Relaxed structures: Fm-3m KI(100) on R-3m RbLaO2(0001)

6 cells of KI(100) on 12 of RbLaO2(0001), with [03-1] along [11-20]; the film is strained by +2.2% and −4.5% in the plane and +0.5% along its normal. The learned potential PET-MAD placed the film on the substrate, for up to three pairs of terminations. DFT then relaxed up to 6 Å on each side of the interface, with the rest of the substrate held and the rest of the film rigid, and the same atoms of each slab alone.

The interface (36 I, 36 K, 36 La, 72 O and 36 Rb atoms), relaxed in r2SCAN+rVV10:
216
Lattice="5.5835 -9.671 0 13.0283 3.2237 0 0 0 53.76" pbc="T T F"
Rb 7.249 -6.561 6.715
Rb 14.694 -6.561 6.715
Rb 5.388 -3.338 6.715
Rb 12.832 -3.338 6.715
Rb 3.526 -0.114 6.715
Rb 10.971 -0.114 6.715
O 9.189 -7.588 8.484
O 7.327 -4.365 8.484
O 14.772 -4.365 8.484
O 5.466 -1.141 8.484
O 12.911 -1.141 8.484
O 11.05 2.083 8.484
O 5.636 -7.491 8.676
O 13.081 -7.491 8.676
O 3.775 -4.267 8.676
O 11.219 -4.267 8.676
O 1.913 -1.044 8.676
O 9.358 -1.044 8.676
La 9.304 -5.37 9.609
La 16.748 -5.37 9.609
La 7.443 -2.147 9.609
La 14.887 -2.147 9.609
La 5.581 1.077 9.609
La 13.026 1.077 9.609
La 7.425 -8.604 9.843
La 5.564 -5.38 9.843
La 13.009 -5.381 9.843
La 3.703 -2.157 9.843
La 11.147 -2.157 9.843
La 9.286 1.067 9.843
O 11.1 -6.487 10.902
O 9.239 -3.263 10.902
O 16.684 -3.263 10.902
O 7.378 -0.04 10.902
O 14.823 -0.04 10.902
O 12.962 3.184 10.902
O 7.484 -6.423 10.984
O 14.929 -6.423 10.984
O 5.623 -3.199 10.984
O 13.068 -3.199 10.984
O 3.762 0.024 10.984
O 11.207 0.024 10.984
Rb 5.583 -7.522 12.956
Rb 9.306 -7.522 12.956
Rb 13.028 -7.522 12.956
Rb 3.722 -4.298 12.956
Rb 7.445 -4.298 12.956
Rb 11.167 -4.298 12.956
Rb 14.889 -4.298 12.956
Rb 1.861 -1.075 12.956
Rb 5.583 -1.075 12.956
Rb 9.306 -1.075 12.956
Rb 13.028 -1.075 12.956
Rb 11.167 2.149 12.956
O 7.445 -8.596 15.009
O 5.583 -5.373 15.009
O 9.306 -5.373 15.009
O 13.028 -5.373 15.009
O 16.751 -5.373 15.009
O 3.722 -2.149 15.009
O 7.445 -2.149 15.009
O 11.167 -2.149 15.009
O 14.889 -2.149 15.009
O 5.583 1.075 15.009
O 9.306 1.075 15.009
O 13.028 1.075 15.009
La 3.722 -6.447 16.201
La 7.445 -6.447 16.201
La 11.167 -6.447 16.201
La 14.889 -6.447 16.201
La 1.861 -3.224 16.201
La 5.583 -3.224 16.201
La 9.306 -3.224 16.201
La 13.028 -3.224 16.201
La 0 0 16.201
La 3.722 0 16.201
La 7.445 0 16.201
La 11.167 0 16.201
O 5.583 -7.522 17.392
O 9.306 -7.522 17.392
O 13.028 -7.522 17.392
O 3.722 -4.298 17.392
O 7.445 -4.298 17.392
O 11.167 -4.298 17.392
O 14.889 -4.298 17.392
O 1.861 -1.075 17.392
O 5.583 -1.075 17.392
O 9.306 -1.075 17.392
O 13.028 -1.075 17.392
O 11.167 2.149 17.392
Rb 7.445 -8.596 19.446
Rb 5.583 -5.373 19.446
Rb 9.306 -5.373 19.446
Rb 13.028 -5.373 19.446
Rb 16.751 -5.373 19.446
Rb 3.722 -2.149 19.446
Rb 7.445 -2.149 19.446
Rb 11.167 -2.149 19.446
Rb 14.889 -2.149 19.446
Rb 5.583 1.075 19.446
Rb 9.306 1.075 19.446
Rb 13.028 1.075 19.446
O 7.393 -6.479 21.455
O 14.832 -6.477 21.466
O 5.53 -3.251 21.455
O 12.977 -3.257 21.467
O 9.385 -3.183 21.548
O 3.668 -0.031 21.459
O 11.119 -0.034 21.455
O 5.659 -9.631 21.553
O 3.794 -6.405 21.552
O 11.246 -6.405 21.56
O 1.929 -3.18 21.551
O 7.515 0.043 21.556
La 9.321 -7.516 22.562
La 7.458 -4.289 22.556
La 14.905 -4.295 22.574
La 5.594 -1.063 22.574
La 13.041 -1.067 22.57
La 11.18 2.153 22.567
La 5.579 -7.525 22.827
La 13.021 -7.528 22.839
La 3.715 -4.303 22.813
La 11.163 -4.304 22.826
La 1.848 -1.081 22.818
La 9.296 -1.08 22.812
O 9.241 -5.406 23.757
O 16.687 -5.414 23.761
O 7.382 -2.191 23.761
O 14.829 -2.183 23.766
O 5.506 1.032 23.772
O 12.954 1.03 23.773
O 7.576 -8.511 23.978
O 5.721 -5.297 23.97
O 13.167 -5.302 24.005
O 3.841 -2.073 23.97
O 11.295 -2.078 23.982
O 9.44 1.144 23.968
Rb 7.684 -6.303 25.643
Rb 5.753 -3.121 25.632
Rb 13.232 -3.107 25.648
Rb 3.847 0.101 25.649
Rb 11.322 0.068 25.648
Rb 15.115 -6.348 25.658
K 2.807 -4.386 29.181
K 9.32 -2.789 29.163
I 8.649 0.745 29.229
I 9.974 -6.33 29.269
K 13.221 -5.514 29.333
I 16.484 -4.684 29.297
I 12.564 -1.941 29.32
I 2.135 -0.879 29.329
I 6.076 -3.621 29.404
K 5.4 -0.069 29.439
K 11.895 1.585 29.434
K 6.722 -7.151 29.452
K 10.055 -6.267 32.826
K 16.565 -4.657 32.841
I 2.806 -4.398 32.817
I 9.321 -2.782 32.802
K 12.578 -1.982 32.848
K 8.583 0.701 32.813
I 6.806 -7.108 32.905
I 13.316 -5.492 32.851
K 6.065 -3.595 32.883
K 2.07 -0.917 32.853
I 5.321 -0.079 32.894
I 11.83 1.531 32.892
K 6.838 -7.085 36.368
I 10.096 -6.279 36.368
K 13.353 -5.473 36.368
I 16.61 -4.667 36.368
K 2.806 -4.399 36.368
I 6.063 -3.593 36.368
K 9.32 -2.787 36.368
I 12.577 -1.981 36.368
I 2.03 -0.906 36.368
K 5.287 -0.1 36.368
I 8.545 0.705 36.368
K 11.802 1.511 36.368
I 6.838 -7.085 39.891
K 10.096 -6.279 39.891
I 13.353 -5.473 39.891
K 16.61 -4.667 39.891
I 2.806 -4.399 39.891
K 6.063 -3.593 39.891
I 9.32 -2.787 39.891
K 12.577 -1.981 39.891
K 2.03 -0.906 39.891
I 5.287 -0.1 39.891
K 8.545 0.705 39.891
I 11.802 1.511 39.891
K 6.843 -7.079 43.411
I 10.102 -6.272 43.386
K 13.357 -5.468 43.411
I 16.616 -4.66 43.386
K 2.811 -4.393 43.411
I 6.069 -3.586 43.386
K 9.325 -2.781 43.411
I 12.583 -1.974 43.386
I 2.037 -0.899 43.386
K 5.292 -0.095 43.411
I 8.551 0.713 43.386
K 11.806 1.517 43.411
I 6.837 -7.078 46.93
K 10.095 -6.275 46.868
I 13.351 -5.466 46.93
K 16.609 -4.663 46.868
I 2.805 -4.391 46.93
K 6.063 -3.589 46.868
I 9.319 -2.779 46.93
K 12.577 -1.977 46.868
K 2.03 -0.902 46.868
I 5.286 -0.093 46.93
K 8.544 0.709 46.868
I 11.8 1.519 46.93

The strained slab of Fm-3m KI(100) alone (36 I and 36 K atoms), relaxed in r2SCAN+rVV10:
72
Lattice="5.5835 -9.671 0 13.0283 3.2237 0 0 0 30.72" pbc="T T F"
K 6.852 -7.09 6.628
I 10.108 -6.279 6.56
K 13.366 -5.478 6.628
I 16.622 -4.667 6.56
K 2.819 -4.403 6.628
I 6.075 -3.593 6.56
K 9.333 -2.791 6.628
I 12.589 -1.981 6.56
I 2.043 -0.906 6.56
K 5.301 -0.105 6.628
I 8.557 0.706 6.56
K 11.815 1.507 6.628
I 6.852 -7.09 10.105
K 10.11 -6.287 10.078
I 13.366 -5.478 10.105
K 16.625 -4.676 10.078
I 2.819 -4.403 10.105
K 6.078 -3.601 10.078
I 9.333 -2.792 10.105
K 12.592 -1.989 10.078
K 2.045 -0.915 10.078
I 5.301 -0.105 10.105
K 8.559 0.697 10.078
I 11.815 1.507 10.105
K 6.853 -7.095 13.597
I 10.11 -6.289 13.597
K 13.367 -5.483 13.597
I 16.624 -4.677 13.597
K 2.82 -4.409 13.597
I 6.077 -3.603 13.597
K 9.334 -2.797 13.597
I 12.591 -1.991 13.597
I 2.045 -0.916 13.597
K 5.302 -0.11 13.597
I 8.559 0.695 13.597
K 11.816 1.501 13.597
I 6.853 -7.095 17.12
K 10.11 -6.289 17.12
I 13.367 -5.483 17.12
K 16.624 -4.677 17.12
I 2.82 -4.409 17.12
K 6.077 -3.603 17.12
I 9.334 -2.797 17.12
K 12.591 -1.991 17.12
K 2.045 -0.916 17.12
I 5.302 -0.11 17.12
K 8.559 0.695 17.12
I 11.816 1.501 17.12
K 6.858 -7.089 20.641
I 10.116 -6.282 20.616
K 13.372 -5.478 20.641
I 16.63 -4.67 20.616
K 2.825 -4.403 20.641
I 6.084 -3.596 20.616
K 9.339 -2.791 20.641
I 12.598 -1.984 20.616
I 2.051 -0.909 20.616
K 5.307 -0.105 20.641
I 8.565 0.703 20.616
K 11.821 1.507 20.641
K 10.11 -6.285 24.098
K 16.624 -4.673 24.098
K 6.077 -3.599 24.098
K 12.591 -1.987 24.098
K 2.044 -0.912 24.098
K 8.559 0.699 24.098
I 6.852 -7.087 24.16
I 13.366 -5.476 24.16
I 2.819 -4.401 24.16
I 9.333 -2.789 24.16
I 5.301 -0.103 24.16
I 11.815 1.509 24.16
